Relaxed structures: amorphous Si80Ti15Al5 oxide

A learned potential made each cell by melting and quenching, and DFT then relaxed it at 0 K.

A cell of the glass, with its volume free (Al2O67Si27Ti5), relaxed in r2SCAN+rVV10:
101
Lattice="11.3893 0 0 0 11.3893 0 0 0 11.3893" pbc="T T T"
O 7.828 5.515 0.199
O 0.823 10.729 0.24
O 4.397 10.048 0.513
O 4.422 7.466 0.687
O 7.12 2.999 0.944
O 5.531 0.953 1.02
O 11.122 1.659 1.067
O 11.267 8.596 1.235
O 4.471 3.379 1.268
O 1.816 3.377 1.421
O 11.051 5.317 1.426
Si 4.974 8.818 1.379
Ti 0.004 3.435 1.465
Si 5.763 2.442 1.592
O 6.586 9.13 1.681
Si 3.185 3.731 2.191
O 3.166 5.292 2.671
Si 10.958 9.143 2.695
Si 10.889 5.336 3.045
O 4.694 8.726 3.008
O 11.155 10.734 2.964
O 6.071 2.473 3.142
O 9.44 8.741 3.077
O 10.854 3.677 3.191
Si 6.317 8.922 3.317
O 9.578 6.148 3.546
O 3.279 2.843 3.563
O 7.186 7.605 3.724
O 0.833 5.819 3.834
O 0.628 8.499 3.756
Si 8.789 7.516 3.918
Si 2.437 5.805 4.035
O 6.483 10.106 4.434
Si 11.195 11.388 4.44
O 9.895 0.916 4.546
O 2.991 7.253 4.465
Si 6.579 2.96 4.586
O 7.725 4.069 4.718
O 1.217 0.555 4.918
Si 3.623 3.378 5.069
O 7.201 1.543 5.16
O 2.885 4.806 5.232
O 5.209 3.423 5.338
Si 0.705 8.701 5.347
O 4.253 -0.001 5.424
O 9.052 7.83 5.488
Si 8.731 1.321 5.618
O 11.045 10.03 5.59
Si 5.456 10.338 5.706
Si 3.409 8.05 5.804
O 4.784 8.858 5.834
O 2.153 9.134 5.945
Ti 2.676 0.654 6.082
O 0.179 7.396 6.112
O 2.961 2.409 6.172
Al 8.55 4.201 6.29
O 8.581 11.183 6.333
O 9.247 2.572 6.45
O 9.684 5.52 6.622
Si 10.021 7.062 6.562
O 3.508 6.989 6.985
O 6.132 10.709 7.148
Ti 9.781 10.248 7.178
O 7.209 4.367 7.36
O 2.481 0.468 7.845
O 9.881 8.147 7.796
O 10.551 0.306 7.888
O 4.882 5.146 8.413
Si 3.647 6.203 8.358
Si 6.481 4.894 8.647
O 2.206 5.466 8.627
Ti 7.139 11.093 8.627
O 8.126 1.222 8.704
O 8.635 9.986 8.756
Si 9.745 1.319 8.947
O 10.262 2.861 8.868
O 7.103 6.326 9.167
Ti 2.618 1.513 9.388
O 3.827 7.309 9.54
Al 9.643 8.669 9.479
O 9.574 5.502 9.571
O 2.845 3.285 9.764
O 6.852 3.829 9.875
Si 10.283 4.09 9.924
Si 2.015 4.646 10.024
O 11.235 9.006 9.97
O 1.031 1.388 10.133
O 6.185 11.019 10.145
Si 8.296 6.347 10.269
O 10.034 0.575 10.377
O 3.83 0.699 10.396
O 0.443 4.296 10.384
O 8.725 7.823 10.613
Si 3.207 7.188 11.033
Si 0.043 0.693 11.22
O 9.363 3.493 11.159
Si 7.749 3.929 11.235
O 2.609 5.662 11.169
Si 5.011 11.381 11.229
O 2.07 8.318 11.255
Si 0.683 9.138 11.32

A cell of the glass, with its volume free (Al2O67Si27Ti5), relaxed in r2SCAN+rVV10:
101
Lattice="11.526 0 0 0 11.526 0 0 0 11.526" pbc="T T T"
O 5.226 2.106 0.003
O 3.318 3.969 0.124
Si 6.104 0.76 0.195
O 10.932 0.594 0.343
Si 0.655 6.818 0.334
Si 4.294 9.836 0.432
Ti 5.442 6.419 0.604
Si 1.84 3.943 0.82
O 5.11 11.175 0.83
O 9.433 2.793 0.886
O 10.045 9.998 0.873
O 1.224 5.436 0.991
O 7.02 7.003 1.048
O 2.77 9.893 0.961
O 5.088 8.555 1.067
O 7.333 1.059 1.196
Al 6.9 8.758 1.231
O 0.934 8.062 1.354
Si 10.725 11.225 1.765
O 4.951 5.331 1.944
Si 1.631 9.393 1.992
Ti 8.622 1.933 2.211
O 1.978 3.321 2.313
O 0.583 10.614 2.316
O 9.803 0.58 2.734
O 4.147 1.862 2.842
O 7.188 9.387 2.831
Si 3.033 2.907 3.426
O 8.797 3.346 3.445
O 2.321 9.134 3.434
Si 5.049 5.182 3.547
O 5.489 11.268 3.509
O 6.775 2.076 3.566
Si 5.348 1.29 3.779
O 3.893 4.157 4.008
O 6.483 4.661 4.092
O 4.674 6.622 4.094
Si 6.367 10.018 4.056
Si 7.462 3.392 4.34
O 5.272 9.031 4.718
O 2.388 2.327 4.805
Si 2.059 9.155 5.029
Si 4.565 7.711 5.248
O 0.472 8.904 5.247
O 5.031 1.677 5.326
O 7.196 10.599 5.332
O 3.017 7.988 5.638
O 2.502 10.533 5.796
O 7.683 3.147 5.914
Ti 3.624 2.399 6.147
O 9.646 9.885 6.264
O 10.168 7.378 6.374
Si 10.861 8.829 6.394
O 5.35 7.097 6.518
O 9.142 5.077 6.803
O 4.097 4.04 6.874
Ti 8.121 10.608 6.889
O 9.998 2.705 7.242
Si 8.625 3.593 7.174
O 3.29 1.076 7.291
Si 3.061 11.001 7.254
Si 9.322 6.529 7.441
O 8.623 0.663 7.558
O 7.791 7.111 7.64
O 4.378 10.136 7.686
O 0.054 9.126 7.809
O 11.226 0.25 7.854
Si 6.21 7.034 7.853
Si 10.02 1.32 8.09
Si 4.314 4.631 8.333
O 2.014 10.738 8.447
O 5.806 5.507 8.49
O 7.395 9.968 8.453
O 7.779 3.609 8.557
Si 0.439 10.499 8.556
O 3.085 5.551 8.797
O 10.129 6.566 8.838
O 3.077 8.123 8.807
O 5.67 8.11 8.903
Si 4.365 9.09 8.934
O 4.527 3.394 9.354
O 10.15 1.733 9.641
Al 7.084 4.72 9.687
Si 2.902 6.843 9.785
Si 7.563 10.46 10.008
O 9.138 10.885 10.032
O 0.111 10.287 10.124
O 6.657 0.271 10.27
O 10.413 4.382 10.344
Si 9.82 5.891 10.297
O 4.318 9.843 10.342
O 8.212 5.813 10.361
O 1.447 6.964 10.449
O 4.059 6.76 10.901
Si 4.691 3.49 10.975
Si 10.39 10.792 10.996
Ti 10.654 2.744 11.058
O 5.904 4.63 11.062
O 7.323 9.452 11.222
O 0.89 2.965 11.503
O 10.601 6.734 11.466

A cell of the glass, with its volume free (Al2O67Si27Ti5), relaxed in r2SCAN+rVV10:
101
Lattice="11.5373 0 0 0 11.5373 0 0 0 11.5373" pbc="T T T"
Si 8.328 3.22 0.018
Si 3.52 5.34 0.119
O 8.921 8.235 0.363
O 10.367 10.717 0.447
Ti 2.911 11.187 0.364
O 6.37 11.211 0.375
O 2.878 6.758 0.466
O 5.383 2.218 0.622
Si 11.321 0.448 0.676
O 0.342 8.276 0.924
O 1.252 11.381 0.96
Ti 10.306 9.017 1.175
O 8.622 2.965 1.591
O 3.961 4.738 1.553
O 3.687 0.613 1.707
O 10.746 1.38 1.865
Si 6.919 11.206 1.939
O 8.399 0.314 2.068
Si 4.856 1.683 2.107
Si 9.229 1.663 2.376
O 6.951 9.684 2.516
O 5.998 0.731 2.772
O 9.818 8.621 2.873
O 4.521 2.896 3.149
Si 3.801 4.39 3.098
O 2.263 4.193 3.569
O 5.159 8.142 3.616
Si 6.512 8.964 3.913
O 9.349 1.971 3.957
O 4.352 5.624 4.055
O 0.324 7.627 4.232
Si 10.301 8.006 4.27
O 0.274 2.77 4.386
O 2.807 7.906 4.369
Si 4.243 7.184 4.552
O 11.148 0.156 4.692
O 7.364 7.826 4.71
Si 10.686 1.717 4.84
O 9.556 6.653 4.798
Si 1.457 3.74 4.89
O 6.408 10.236 4.899
Si 1.474 8.189 5.213
O 10.096 9.25 5.313
O 1.097 9.733 5.608
O 0.905 5.003 5.73
Si 8.21 6.833 5.681
Si 11.147 10.411 5.704
O 2.445 2.912 5.865
O 4.608 7.328 6.146
O 7.497 5.449 6.181
O 10.402 1.952 6.419
Si 6.271 10.63 6.451
O 6.269 0.68 6.583
O 1.595 7.384 6.61
O 4.855 2.865 6.953
O 8.618 7.609 7.044
O 4.935 9.869 6.995
O 3.308 0.729 7.128
Si 3.336 2.37 7.063
Si 1.173 5.896 7.073
O 10.644 10.973 7.156
O 7.339 2.964 7.298
O 7.552 10.076 7.299
Si 4.834 8.299 7.438
Si 6.089 1.969 7.53
Si 7.565 4.539 7.548
Si 10.762 0.976 7.658
O 11.302 6.06 7.881
Si 7.741 8.611 7.953
O 9.087 4.584 8.11
O 2.217 5.204 8.052
O 6.273 7.92 8.072
O 0.733 1.114 8.214
O 2.786 2.623 8.584
O 3.741 8.199 8.617
O 2.075 10.244 8.642
Ti 2.369 0.488 8.656
O 6.584 5.035 8.747
O 9.916 1.586 8.909
O 5.83 1.479 9.066
Ti 10.381 5.209 9.11
Al 2.009 4.018 9.289
O 0.189 3.67 9.368
O 8.46 8.71 9.385
Si 2.513 8.897 9.403
O 1.385 7.835 9.802
Si 10.756 2.472 9.985
O 9.65 6.432 10.184
Si 6.415 5.422 10.326
O 3.164 0.542 10.415
Si 8.518 7.556 10.522
O 7.066 6.867 10.621
O 9.734 3.524 10.744
O 4.878 5.423 10.74
Ti 6.164 1.2 10.88
O 7.841 1.805 10.935
O 2.486 4.383 10.882
O 11.521 1.469 10.961
O 2.839 9.389 11.047
O 7.285 4.384 11.25
Al 1.737 7.909 11.528

A cell of the glass, with its volume free (Al2O67Si27Ti5), relaxed in r2SCAN+rVV10:
101
Lattice="11.5198 0 0 0 11.5198 0 0 0 11.5198" pbc="T T T"
O 5.1 5.677 0.067
O 10.475 1.16 0.308
O 5.707 8.678 0.282
O 1.237 8.861 0.374
Ti 9.421 8.483 0.692
Si 9.257 0.232 0.821
O 1.302 11.421 0.834
O 3.126 3.105 0.964
O 9.813 10.248 0.977
O 8.346 5.43 1.091
O 6.389 1.926 1.229
O 10.57 7.228 1.35
Si 1.588 9.963 1.544
Si 5.142 5.679 1.68
O 7.912 8.41 1.669
Si 6.281 8.536 1.792
O 1.249 4.788 1.892
O 6.232 4.488 2.118
O 3.041 9.655 2.103
Si 2.639 4.016 2.217
O 8.79 0.801 2.274
Ti 11.373 5.877 2.337
O 5.689 7.066 2.283
O 3.768 5.195 2.381
Si 6.232 2.893 2.477
O 5.808 9.797 2.631
O 0.493 9.748 2.725
O 10.121 4.641 2.844
Ti 8.372 4.925 2.801
Al 4.214 10.194 3.292
O 3.611 0.324 3.421
O 5.04 2.508 3.407
O 2.551 2.948 3.451
O 7.596 3.067 3.474
Si 9.306 0.248 3.696
O 9.437 10.133 3.737
O 10.94 0.435 3.919
Si 3.648 1.813 3.928
O 8.193 6.299 3.893
O 0.324 6.62 3.883
Si 11.095 10.299 3.898
O 8.38 0.926 4.826
O 4.424 9.383 4.826
Si 7.789 2.402 5.032
O 6.692 7.857 5.308
O 11.507 9.631 5.288
Si 0.427 6.09 5.43
Si 8.083 7.067 5.361
O 3.781 1.826 5.548
O 4.244 6.855 5.514
O 1.805 5.289 5.639
O 9.369 8.016 5.615
O 10.673 5.134 5.663
Si 5.122 8.231 5.658
O 6.396 2.349 5.772
O 8.839 3.35 5.75
O 4.571 4.18 6.327
Si 10.748 8.58 6.259
Si 4.914 2.607 6.384
Ti 3.422 5.568 6.42
O 8.192 5.807 6.411
O 0.302 7.367 6.422
Si 9.375 4.68 6.495
O 5.136 8.536 7.248
O 10.449 9.414 7.626
O 4.973 2.058 7.888
O 9.841 4.307 7.998
O 3.015 5.879 8.157
O 7.612 8.323 8.268
O 9.989 6.829 8.535
Si 6.037 8.329 8.556
O 0.582 5.414 8.988
Si 10.505 5.4 9.012
Al 8.995 8.036 9.211
Ti 11.286 9.857 9.205
O 5.586 6.916 9.289
O 1.279 8.924 9.266
Si 5.04 2.604 9.392
O 5.119 4.226 9.377
Si 2.096 5.677 9.47
O 5.738 9.648 9.453
O 0.187 11.469 9.886
O 3.699 2.105 10.145
Si 5.753 5.53 10.098
O 6.296 1.928 10.157
O 7.321 5.111 10.209
O 9.974 9.136 10.234
O 2.459 4.382 10.333
O 9.956 5.072 10.524
O 2.353 6.931 10.476
Si 2.145 8.527 10.592
O 3.459 9.455 10.678
O 8.53 7.312 10.827
Si 5.027 9.807 10.882
O 1.187 2.145 10.952
Si 2.587 2.926 10.97
Si 8.556 5.69 11.05
Si 0.435 0.761 11.282
O 7.945 0.301 11.391
Si 6.461 0.952 11.432
O 5.322 11.315 11.441
